Relaxed surfaces of La4Co3O9 (Pnma)

Miller indices refer to the conventional cell with roughly a = 5.5 Å, b = 28.5 Å, c = 5.7 Å. A slab's termination, or an adsorbate's site, needn't be the most stable one. Unless it was free, the lattice is the bulk crystal's, which may come from another functional.

A (100) slab (24 Co, 32 La and 72 O atoms), relaxed in HSE06+D4 with the first 92 atoms held:
128
Lattice="5.6622 0 0 0 28.4393 0 0 0 26.4708" pbc="T T F"
O 3.863 2.99 6.763
O 3.863 11.23 6.763
O 4.691 17.507 6.926
O 4.691 25.152 6.926
Co 5.519 2.855 7.746
Co 5.519 11.365 7.746
O 4.974 21.329 7.745
La 3.04 4.859 7.889
La 3.04 9.361 7.889
Co 3.014 17.57 7.907
Co 3.014 25.089 7.907
La 2.784 1.328 8.04
Co 0.231 7.11 7.96
La 2.784 12.891 8.04
La 5.522 15.661 8.036
La 5.522 26.998 8.036
O 0.311 0.904 8.079
O 5.321 5.417 8.133
O 2.173 7.11 8.104
O 5.321 8.803 8.133
O 0.311 13.315 8.079
La 0.074 19.222 8.131
La 0.074 23.437 8.131
O 3.229 15.16 8.248
O 2.468 19.529 8.228
O 2.468 23.13 8.228
O 3.229 27.499 8.248
Co 3.138 21.329 8.332
O 1.497 3.307 8.834
O 1.497 10.912 8.834
O 1.38 17.17 9.074
O 1.38 25.489 9.074
O 4.321 2.934 9.365
O 4.321 11.286 9.365
O 4.18 17.608 9.548
O 4.18 25.051 9.548
Co 2.448 7.11 10.16
O 3.483 21.329 10.387
Co 2.77 3.108 10.536
La 5.527 4.91 10.541
O 3.145 5.34 10.479
O 3.145 8.88 10.479
La 5.527 9.309 10.541
Co 2.77 11.112 10.536
O 2.5 0.91 10.582
La 0.064 1.39 10.646
La 0.064 12.83 10.646
O 2.5 13.309 10.582
La 2.924 15.648 10.618
La 2.924 27.011 10.618
O 5.375 15.16 10.701
Co 0.062 17.381 10.69
O 0.405 19.574 10.701
O 0.405 23.085 10.701
Co 0.062 25.278 10.69
O 5.375 27.499 10.701
La 2.767 19.148 10.759
La 2.767 23.511 10.759
O 0.668 7.11 11.001
Co 5.349 21.329 10.99
O 1.244 3.335 11.73
O 1.244 10.885 11.73
O 1.566 17.208 11.934
O 1.566 25.451 11.934
O 4.097 2.988 12.038
O 4.097 11.231 12.038
O 4.418 17.554 12.242
O 4.418 25.105 12.242
Co 0.313 7.11 12.981
O 4.994 21.329 12.97
La 2.895 4.928 13.212
La 2.895 9.292 13.212
O 0.288 0.941 13.271
Co 5.601 3.161 13.281
O 5.257 5.354 13.271
O 5.257 8.865 13.271
Co 5.601 11.058 13.281
O 0.288 13.279 13.271
La 5.599 15.61 13.325
La 5.599 27.049 13.325
La 2.738 1.428 13.354
La 2.738 12.792 13.354
O 3.163 15.13 13.39
Co 2.893 17.327 13.436
La 0.136 19.13 13.43
La 0.136 23.529 13.43
Co 2.893 25.332 13.436
O 3.163 27.529 13.39
O 2.518 19.56 13.493
O 2.518 23.099 13.493
O 2.179 7.11 13.585
Co 3.215 21.329 13.811
O 1.51 3.396 14.405
O 1.51 10.824 14.405
O 1.312 17.146 14.592
O 1.312 25.513 14.592
O 4.283 2.933 14.907
O 4.283 11.286 14.907
O 4.148 17.531 15.148
O 4.148 25.127 15.148
Co 2.502 7.11 15.633
O 2.408 0.924 15.689
O 3.218 5.311 15.725
O 3.218 8.908 15.725
O 2.408 13.295 15.689
La 5.574 4.994 15.816
La 5.574 9.226 15.816
O 0.361 19.647 15.798
O 0.361 23.012 15.798
La 0.142 1.434 15.899
La 0.142 12.785 15.899
O 5.304 15.111 15.866
La 2.885 15.542 15.898
O 3.454 21.329 15.889
La 2.885 27.117 15.898
O 5.304 27.548 15.866
Co 5.382 21.329 16.013
Co 2.633 3.35 16.054
Co 2.633 10.87 16.054
La 2.603 19.062 16.055
La 2.603 23.597 16.055
O 0.639 7.11 16.176
Co 0.143 17.062 16.213
Co 0.143 25.597 16.213
O 0.92 3.282 17.019
O 0.92 10.937 17.019
O 1.832 17.199 17.184
O 1.832 25.46 17.184

A (100) slab with O added as an adsorbate (24 Co, 32 La and 73 O atoms), relaxed in HSE06+D4 with the first 92 atoms held:
129
Lattice="5.6622 0 0 0 28.4393 0 0 0 26.4708" pbc="T T F"
O 3.863 2.99 6.763
O 3.863 11.23 6.763
O 4.691 17.507 6.926
O 4.691 25.152 6.926
Co 5.519 2.855 7.746
Co 5.519 11.365 7.746
O 4.974 21.329 7.745
La 3.04 4.859 7.889
La 3.04 9.361 7.889
Co 3.014 17.57 7.907
Co 3.014 25.089 7.907
La 2.784 1.328 8.04
Co 0.231 7.11 7.96
La 2.784 12.891 8.04
La 5.522 15.661 8.036
La 5.522 26.998 8.036
O 0.311 0.904 8.079
O 5.321 5.417 8.133
O 2.173 7.11 8.104
O 5.321 8.803 8.133
O 0.311 13.315 8.079
La 0.074 19.222 8.131
La 0.074 23.437 8.131
O 3.229 15.16 8.248
O 2.468 19.529 8.228
O 2.468 23.13 8.228
O 3.229 27.499 8.248
Co 3.138 21.329 8.332
O 1.497 3.307 8.834
O 1.497 10.912 8.834
O 1.38 17.17 9.074
O 1.38 25.489 9.074
O 4.321 2.934 9.365
O 4.321 11.286 9.365
O 4.18 17.608 9.548
O 4.18 25.051 9.548
Co 2.448 7.11 10.16
O 3.483 21.329 10.387
Co 2.77 3.108 10.536
La 5.527 4.91 10.541
O 3.145 5.34 10.479
O 3.145 8.88 10.479
La 5.527 9.309 10.541
Co 2.77 11.112 10.536
O 2.5 0.91 10.582
La 0.064 1.39 10.646
La 0.064 12.83 10.646
O 2.5 13.309 10.582
La 2.924 15.648 10.618
La 2.924 27.011 10.618
O 5.375 15.16 10.701
Co 0.062 17.381 10.69
O 0.405 19.574 10.701
O 0.405 23.085 10.701
Co 0.062 25.278 10.69
O 5.375 27.499 10.701
La 2.767 19.148 10.759
La 2.767 23.511 10.759
O 0.668 7.11 11.001
Co 5.349 21.329 10.99
O 1.244 3.335 11.73
O 1.244 10.885 11.73
O 1.566 17.208 11.934
O 1.566 25.451 11.934
O 4.097 2.988 12.038
O 4.097 11.231 12.038
O 4.418 17.554 12.242
O 4.418 25.105 12.242
Co 0.313 7.11 12.981
O 4.994 21.329 12.97
La 2.895 4.928 13.212
La 2.895 9.292 13.212
O 0.288 0.941 13.271
Co 5.601 3.161 13.281
O 5.257 5.354 13.271
O 5.257 8.865 13.271
Co 5.601 11.058 13.281
O 0.288 13.279 13.271
La 5.599 15.61 13.325
La 5.599 27.049 13.325
La 2.738 1.428 13.354
La 2.738 12.792 13.354
O 3.163 15.13 13.39
Co 2.893 17.327 13.436
La 0.136 19.13 13.43
La 0.136 23.529 13.43
Co 2.893 25.332 13.436
O 3.163 27.529 13.39
O 2.518 19.56 13.493
O 2.518 23.099 13.493
O 2.179 7.11 13.585
Co 3.215 21.329 13.811
O 1.5 3.401 14.403
O 1.496 10.813 14.499
O 1.311 17.157 14.596
O 1.306 25.528 14.589
O 4.205 11.254 14.677
O 4.271 2.978 14.921
O 4.152 17.524 15.161
O 4.131 25.15 15.158
Co 2.462 7.108 15.586
O 3.317 8.607 15.64
O 2.409 0.969 15.708
O 3.127 5.349 15.699
O 2.459 13.26 15.741
La 5.552 5.007 15.806
O 0.376 19.674 15.789
O 0.34 23.043 15.797
La 0.121 1.433 15.892
O 5.298 15.089 15.867
La 2.884 15.521 15.904
O 3.448 21.348 15.888
La 2.873 27.116 15.905
O 5.304 27.564 15.865
Co 2.601 3.305 16.044
La 5.581 9.429 15.977
La 0.034 12.734 15.991
Co 5.374 21.334 16.002
O 0.688 7.132 16.125
La 2.602 19.045 16.061
La 2.592 23.593 16.055
Co 0.143 17.029 16.217
Co 0.135 25.586 16.21
Co 2.823 11.295 16.257
O 0.878 3.311 17.002
O 1.275 10.979 17.071
O 4.337 11.21 17.182
O 1.831 17.191 17.181
O 1.83 25.477 17.181

A (100) slab with OH added as an adsorbate (24 Co, 1 H, 32 La and 73 O atoms, net moment 1 μB), relaxed in HSE06+D4 with the first 92 atoms held:
130
Lattice="5.6622 0 0 0 28.4393 0 0 0 26.4708" pbc="T T F"
O 3.863 2.99 6.763
O 3.863 11.23 6.763
O 4.691 17.507 6.926
O 4.691 25.152 6.926
Co 5.519 2.855 7.746
Co 5.519 11.365 7.746
O 4.974 21.329 7.745
La 3.04 4.859 7.889
La 3.04 9.361 7.889
Co 3.014 17.57 7.907
Co 3.014 25.089 7.907
La 2.784 1.328 8.04
Co 0.231 7.11 7.96
La 2.784 12.891 8.04
La 5.522 15.661 8.036
La 5.522 26.998 8.036
O 0.311 0.904 8.079
O 5.321 5.417 8.133
O 2.173 7.11 8.104
O 5.321 8.803 8.133
O 0.311 13.315 8.079
La 0.074 19.222 8.131
La 0.074 23.437 8.131
O 3.229 15.16 8.248
O 2.468 19.529 8.228
O 2.468 23.13 8.228
O 3.229 27.499 8.248
Co 3.138 21.329 8.332
O 1.497 3.307 8.834
O 1.497 10.912 8.834
O 1.38 17.17 9.074
O 1.38 25.489 9.074
O 4.321 2.934 9.365
O 4.321 11.286 9.365
O 4.18 17.608 9.548
O 4.18 25.051 9.548
Co 2.448 7.11 10.16
O 3.483 21.329 10.387
Co 2.77 3.108 10.536
La 5.527 4.91 10.541
O 3.145 5.34 10.479
O 3.145 8.88 10.479
La 5.527 9.309 10.541
Co 2.77 11.112 10.536
O 2.5 0.91 10.582
La 0.064 1.39 10.646
La 0.064 12.83 10.646
O 2.5 13.309 10.582
La 2.924 15.648 10.618
La 2.924 27.011 10.618
O 5.375 15.16 10.701
Co 0.062 17.381 10.69
O 0.405 19.574 10.701
O 0.405 23.085 10.701
Co 0.062 25.278 10.69
O 5.375 27.499 10.701
La 2.767 19.148 10.759
La 2.767 23.511 10.759
O 0.668 7.11 11.001
Co 5.349 21.329 10.99
O 1.244 3.335 11.73
O 1.244 10.885 11.73
O 1.566 17.208 11.934
O 1.566 25.451 11.934
O 4.097 2.988 12.038
O 4.097 11.231 12.038
O 4.418 17.554 12.242
O 4.418 25.105 12.242
Co 0.313 7.11 12.981
O 4.994 21.329 12.97
La 2.895 4.928 13.212
La 2.895 9.292 13.212
O 0.288 0.941 13.271
Co 5.601 3.161 13.281
O 5.257 5.354 13.271
O 5.257 8.865 13.271
Co 5.601 11.058 13.281
O 0.288 13.279 13.271
La 5.599 15.61 13.325
La 5.599 27.049 13.325
La 2.738 1.428 13.354
La 2.738 12.792 13.354
O 3.163 15.13 13.39
Co 2.893 17.327 13.436
La 0.136 19.13 13.43
La 0.136 23.529 13.43
Co 2.893 25.332 13.436
O 3.163 27.529 13.39
O 2.518 19.56 13.493
O 2.518 23.099 13.493
O 2.179 7.11 13.585
Co 3.215 21.329 13.811
O 1.51 3.399 14.404
O 1.485 10.813 14.479
O 1.311 17.142 14.596
O 1.311 25.515 14.591
O 4.231 11.305 14.766
O 4.282 2.955 14.912
O 4.151 17.504 15.161
O 4.146 25.13 15.153
Co 2.49 7.134 15.62
O 2.404 0.931 15.689
O 3.21 5.335 15.732
O 3.235 8.927 15.682
O 2.374 13.29 15.687
La 5.569 5.02 15.806
O 0.364 19.652 15.789
O 0.357 23.012 15.794
La 0.142 1.447 15.897
La 5.573 9.284 15.898
O 5.306 15.053 15.875
La 2.876 15.515 15.898
O 3.446 21.322 15.891
La 2.883 27.118 15.898
O 5.303 27.557 15.864
La 0.109 12.746 15.962
Co 5.376 21.329 16.006
Co 2.628 3.371 16.055
Co 2.765 10.901 16.083
La 2.596 19.045 16.057
La 2.6 23.594 16.056
O 0.619 7.168 16.175
Co 0.141 17.026 16.215
Co 0.141 25.598 16.212
O 0.909 3.311 17.011
O 1.332 10.912 17.084
O 1.82 17.179 17.187
O 1.83 25.461 17.183
O 4.307 11.165 17.33
H 4.102 11.047 18.256
